Relaxed structures: P63/mmc Ti2AlN(0001) on P4/nmm ZrSiSe(001)

5 cells of Ti2AlN(0001) on 3 of ZrSiSe(001), with [1-100] along [110]; the film is strained by +2.9% and −0.9% in the plane and −0.5% along its normal. The learned potential PET-MAD placed the film on the substrate, for up to three pairs of terminations. DFT then relaxed up to 6 Å on each side of the interface, with the rest of the substrate held and the rest of the film rigid, and the same atoms of each slab alone.

The interface (10 Al, 10 N, 12 Se, 12 Si, 20 Ti and 12 Zr atoms), relaxed in r2SCAN+rVV10:
76
Lattice="3.6095 3.6095 0 -7.2191 3.6095 0 0 0 43.2" pbc="T T F"
Se -5.417 3.612 7.474
Se -1.807 3.612 7.474
Se 1.802 3.612 7.474
Zr -3.612 1.806 8.603
Zr -0.002 1.806 8.603
Zr -3.612 5.416 8.603
Si -0.002 0.001 10.748
Si -1.808 1.804 10.748
Si 1.801 1.804 10.748
Si -3.612 3.61 10.748
Si -0.002 3.61 10.748
Si -1.809 5.413 10.748
Zr -5.414 3.61 12.9
Zr -1.805 3.61 12.9
Zr 1.805 3.61 12.9
Se -3.61 1.805 13.934
Se 0 1.805 13.934
Se -3.61 5.414 13.934
Se -5.414 3.61 16.097
Se -1.805 3.61 16.097
Se 1.805 3.61 16.097
Zr -3.61 1.805 17.131
Zr 0 1.805 17.131
Zr -3.61 5.414 17.131
Si -1.802 1.802 19.278
Si -3.616 3.608 19.287
Si -0.002 3.611 19.281
Si -5.416 5.407 19.282
Si -1.814 5.407 19.279
Si -3.616 7.21 19.282
Zr -5.422 3.606 21.414
Zr -1.808 3.594 21.413
Zr 1.793 3.601 21.415
Se 0.002 1.789 22.48
Se -0.017 5.417 22.472
Se -3.615 5.405 22.556
Ti 1.676 2.014 24.523
Ti -3.411 3.481 24.517
Ti -1.272 1.314 24.6
Ti -0.5 4.15 24.597
Ti -2.65 6.381 24.674
N -2.922 1.794 25.731
N -0.017 2.497 25.729
N 2.872 3.239 25.715
N -5.055 3.973 25.745
N -2.182 4.679 25.713
Ti 0.468 0.843 26.885
Ti -1.707 2.997 26.873
Ti 1.189 3.71 26.872
Ti -3.866 5.159 26.878
Ti -0.964 5.886 26.882
Al -1.191 1.335 29.107
Al 1.696 2.057 29.107
Al -3.357 3.501 29.107
Al -0.469 4.223 29.107
Al -2.635 6.389 29.107
Ti 0.483 0.847 31.305
Ti -4.57 2.291 31.305
Ti -1.682 3.013 31.305
Ti 1.205 3.735 31.305
Ti -3.848 5.178 31.305
N -2.888 1.807 32.453
N 0 2.529 32.453
N 2.887 3.251 32.453
N -5.054 3.973 32.453
N -2.166 4.695 32.453
Ti -1.205 1.323 33.614
Ti 1.683 2.045 33.614
Ti -3.371 3.489 33.614
Ti -0.483 4.211 33.614
Ti -2.649 6.377 33.614
Al 0.471 0.831 35.836
Al -1.695 2.997 35.836
Al 1.192 3.719 35.836
Al -3.861 5.163 35.836
Al -0.973 5.885 35.836

The strained slab of P63/mmc Ti2AlN(0001) alone (10 Al, 10 N and 20 Ti atoms), relaxed in r2SCAN+rVV10:
40
Lattice="3.6095 3.6095 0 -7.2191 3.6095 0 0 0 25.6" pbc="T T F"
Ti -1.248 1.284 7.176
Ti 1.64 2.006 7.176
Ti -3.414 3.449 7.176
Ti -0.526 4.171 7.176
Ti -2.692 6.337 7.176
N -2.93 1.766 8.294
N -0.043 2.488 8.294
N 2.845 3.21 8.294
N -5.096 3.932 8.294
N -2.208 4.654 8.294
Ti 0.438 0.804 9.445
Ti -1.727 2.969 9.445
Ti 1.16 3.691 9.445
Ti -3.893 5.135 9.445
Ti -1.005 5.857 9.445
Al -1.226 1.301 11.681
Al 1.662 2.023 11.681
Al -3.391 3.467 11.681
Al -0.504 4.189 11.681
Al -2.67 6.355 11.681
Ti 0.449 0.813 13.878
Ti -1.717 2.979 13.878
Ti 1.171 3.7 13.878
Ti -3.883 5.144 13.878
Ti -0.995 5.866 13.878
N -2.922 1.773 15.026
N -0.035 2.495 15.026
N 2.853 3.217 15.026
N -5.088 3.939 15.026
N -2.201 4.661 15.026
Ti -1.24 1.289 16.187
Ti 1.648 2.011 16.187
Ti -3.405 3.455 16.187
Ti -0.518 4.177 16.187
Ti -2.683 6.342 16.187
Al 0.436 0.797 18.409
Al -1.73 2.963 18.409
Al 1.158 3.685 18.409
Al -3.895 5.129 18.409
Al -1.008 5.851 18.409
